Relaxed surfaces of V5C2 (C2/m)

Miller indices refer to the conventional cell with roughly a = 4.9 Å, b = 14.2 Å, c = 4.5 Å, beta = 90.3°. A slab's termination, or an adsorbate's site, needn't be the most stable one. Unless it was free, the lattice is the bulk crystal's, which may come from another functional.

A (111) slab (16 C and 40 V atoms), relaxed in r2SCAN:
56
Lattice="6.6973 0 0 -1.8487 7.1138 0 0 0 27.9709" pbc="T T F"
V 0.529 5.197 8.003
V 2.526 0.437 8.101
C 0.452 3.241 8.232
V 5.123 3.33 8.34
C 3.727 4.646 8.643
V 5.032 6.094 8.681
V 2.349 3.277 8.904
C 5.533 0.357 9.106
V 0.343 1.594 9.357
V 2.439 5.951 9.389
C 2.318 1.43 9.728
V 4.317 1.641 10.008
V 0.112 4.118 10.156
V 0.151 6.723 10.573
V 4.312 4.346 10.8
V 4.3 6.899 11.165
V 2.051 2.372 11.452
C 4.034 2.547 11.737
V 2.036 5.162 11.881
V 6.009 2.351 12.069
C 0.729 3.716 12.105
C 0.697 6.464 12.555
V 3.952 0.741 12.682
V -0.629 5.014 12.75
C 5.924 0.547 12.98
V 1.209 0.651 13.255
V 3.799 3.337 13.504
V 3.812 5.885 13.892
V 1.28 3.412 14.079
V 1.294 5.96 14.467
V 5.732 1.532 14.715
C 1.017 1.636 14.991
V -0.975 4.282 15.221
V 2.989 1.442 15.288
C 4.395 2.833 15.416
C 4.363 5.58 15.866
V -0.916 6.946 15.902
V 3.056 4.135 16.09
C 1.058 6.75 16.234
V 3.042 6.925 16.519
V 0.792 2.398 16.806
V 0.78 4.951 17.171
V 4.942 2.573 17.398
V 4.981 5.179 17.815
V 2.624 0.542 17.963
C 4.623 0.753 18.243
V -0.099 0.589 18.614
V 2.653 3.346 18.582
C 1.409 1.826 18.865
V 2.743 6.019 19.067
V 0.06 3.203 19.29
C 1.365 4.651 19.328
V -0.031 5.967 19.631
C 4.64 6.056 19.739
V 4.415 1.746 19.87
V 4.564 4.1 19.968

A (131) slab (16 C and 40 V atoms), relaxed in r2SCAN:
56
Lattice="6.6973 0 0 1.1512 8.6018 0 0 0 24.8486" pbc="T T F"
V 1.806 7.167 7.551
V 5.586 5.985 7.728
C 1.793 0.056 7.779
C 3.339 3.185 7.876
V 1.384 3.433 8.005
V 3.458 5.132 8.237
V 3.294 1.263 8.302
C 5.276 1.103 8.372
V 5.238 3.08 8.488
V 0.525 1.129 8.804
C 6.632 4.46 8.783
V 6.29 7.832 8.996
V 3.714 7.495 9.216
V 1.332 5.742 9.384
V 3.132 3.388 10
V 5.387 5.349 10.078
V 5.071 1.407 10.511
V 0.605 3.369 10.564
C 6.732 6.689 10.587
C 0.369 1.375 10.774
V 2.335 1.081 11.019
V 1.445 7.977 11.084
C 3.405 7.668 11.245
V 3.126 5.675 11.471
V 5.364 7.708 11.622
C 3.72 2.332 11.673
V 5.028 3.739 12.067
V 7.29 5.529 12.099
V 6.802 1.48 12.75
V 2.367 3.27 12.782
C 3.675 4.677 13.176
V 3.182 7.903 13.226
V 4.269 1.334 13.378
C 5.141 7.943 13.604
V 5.06 5.928 13.829
V 7.101 7.633 13.764
C 7.026 5.634 14.074
C 0.663 0.32 14.261
V 6.79 3.64 14.285
V 2.324 5.602 14.337
V 2.008 1.66 14.771
V 4.262 3.621 14.849
V 6.063 1.267 15.465
V 4.832 8.116 15.632
V 2.256 7.778 15.852
V 6.87 5.88 16.044
C 0.763 2.548 16.065
V 2.157 3.929 16.361
V 4.1 5.745 16.547
C 2.119 5.906 16.477
V 3.936 1.876 16.612
V 6.011 3.576 16.843
C 4.055 3.824 16.973
V 1.809 1.024 17.121
C 5.602 6.953 17.069
V 6.74 8.444 17.297

A (201) slab (20 C and 50 V atoms), relaxed in r2SCAN:
70
Lattice="8.609 0 0 2.4684 8.2475 0 0 0 25.696" pbc="T T F"
C 7.788 8.205 7.601
C 10.49 6.302 8.149
V 4.205 3.299 8.215
V 8.518 6.542 8.212
V 8.271 0.01 8.347
C 4.099 8.02 8.3
V 3.817 6.101 8.448
V 5.894 1.449 8.6
V 1.639 1.704 8.645
V 6.099 7.855 8.595
V 8.065 2.991 8.67
V 6.075 4.773 8.653
V 1.582 4.459 8.755
C 2.825 3.109 9.537
C 7.049 6.326 9.459
V 10.481 6.472 10.334
V 3.78 1.552 10.386
V 8.186 5 10.519
V 7.771 1.088 10.612
C 5.773 1.318 10.601
V 6.003 3.293 10.613
V 3.94 8.076 10.563
C 7.98 3.055 10.73
V 3.696 4.606 10.667
V 7.969 7.631 10.78
V 1.362 2.828 10.893
V 5.703 6.223 10.895
C 2.337 1.285 11.737
C 9.117 6.33 11.758
V 5.765 1.462 12.603
V 1.488 4.811 12.605
C 3.471 4.575 12.727
V 5.924 8.207 12.717
V 7.797 3.05 12.789
V 3.707 6.527 12.79
V 5.44 4.314 12.906
V 9.959 7.791 12.907
V 3.223 2.634 12.979
C 5.675 6.265 12.969
V 0.913 1.131 13.093
V 7.659 6.03 13.091
C 8.639 4.51 13.938
C 4.341 1.308 13.959
V 3.444 4.618 14.801
V 7.784 8.013 14.803
V 1.178 3.21 14.916
V 5.451 6.234 15.029
C 9.776 7.785 14.966
C 0.905 1.275 15.095
V 7.516 1.505 15.084
V 5.206 2.765 15.133
V 3.144 7.548 15.083
V 9.57 5.841 15.177
V 2.898 1.041 15.31
V 7.275 4.369 15.362
C 2.097 4.515 16.237
C 6.321 7.732 16.159
V 7.565 6.382 16.941
V 3.072 6.068 17.043
V 9.691 7.85 17.026
V 5.04 0.889 17.051
V 0.784 1.144 17.096
V 3.048 2.986 17.101
V 5.329 4.74 17.248
V 7.017 2.583 17.349
C 5.048 2.821 17.396
V 9.238 4.299 17.484
C 7.266 4.539 17.547
V 4.942 7.542 17.481
C 1.359 2.636 18.095

A (152) slab (28 C and 70 V atoms), relaxed in r2SCAN:
98
Lattice="8.6785 0 0 0.6421 10.9239 0 0 0 25.3069" pbc="T T F"
C 7.101 2.706 7.393
C 0.368 4.92 7.416
V 0.393 2.936 7.502
V 5.786 9.306 7.535
V 6.766 0.673 7.567
C 1.828 1.58 7.619
C 5.575 5.994 7.67
V 4.25 7.431 7.688
V 3.458 0.477 7.847
V 7.084 4.691 7.82
V 2.322 4.939 7.904
V 8.957 6.821 8.045
V 5.253 2.513 8.093
V 2.483 9.394 8.299
V 0.888 0.597 9.02
V 4.599 4.932 8.976
V 6.59 7.153 8.999
V 8.315 9.428 8.998
V 2.615 2.81 9.054
C 1.117 8.141 9.219
C 7.618 0.437 9.391
C 4.097 1.486 9.375
C 6.383 9.168 9.362
V 7.431 2.408 9.481
V 0.463 4.701 9.529
V 2.624 6.885 9.488
V 5.648 0.237 9.718
V 4.407 9.037 9.737
V 2.891 0.423 10.616
V 4.884 2.699 10.733
V 6.71 4.883 10.651
V 8.813 6.954 10.749
V 1.766 9.188 10.816
C 8.166 3.568 10.943
C 4.709 4.668 10.952
C 6.794 6.839 10.994
C 3.304 7.967 11.044
V 1.05 2.384 11.105
V 2.684 4.617 11.114
V 4.777 6.638 11.261
V 6.627 8.8 11.297
V 7.923 0.202 11.402
V 5.25 0.379 12.336
V 7.135 2.486 12.291
V 2.222 6.893 12.324
V 8.868 4.7 12.424
V 4.13 9.151 12.431
C 3.272 0.209 12.6
C 1.733 3.479 12.6
C 5.189 2.352 12.707
C 7.37 10.006 12.707
V 4.973 4.334 12.876
V 8.914 8.785 12.882
V 1.326 0.075 13.016
V 3.211 2.182 12.971
V 6.882 6.591 12.983
V 0.538 2.359 13.905
V 2.477 4.685 14.01
V 4.327 6.847 14.046
V 7.412 0.177 14.202
V 6.419 8.868 14.193
C 5.799 5.518 14.263
C 2.309 6.646 14.313
C 4.394 8.817 14.355
C 0.937 9.917 14.364
V 7.338 4.297 14.49
V 8.969 6.53 14.558
V 4.22 10.786 14.574
V 5.571 2.138 14.691
V 2.393 8.601 14.656
V 2.813 2.324 15.589
V 4.696 4.447 15.569
V 1.03 0.153 15.826
V 6.479 6.6 15.819
V 8.64 8.784 15.778
C 4.364 1.075 15.932
C 0.843 2.124 15.916
C 2.721 4.317 15.945
C 7.986 5.344 16.088
V 7.573 1.964 16.287
V 0.789 4.057 16.309
V 2.513 6.332 16.307
V 4.505 8.553 16.331
V 6.488 10.675 16.253
V 6.621 4.091 17.008
V 3.208 0.048 17.214
V 8.825 6.664 17.262
V 6.781 8.545 17.403
V 5.003 2.084 17.46
V 2.019 8.794 17.487
V 4.853 6.054 17.619
C 3.528 7.491 17.637
C 6.634 0.981 17.688
V 1.695 1.888 17.74
V 3.317 4.179 17.772
V 8.71 10.549 17.805
C 8.736 8.564 17.891
C 2.002 10.779 17.914
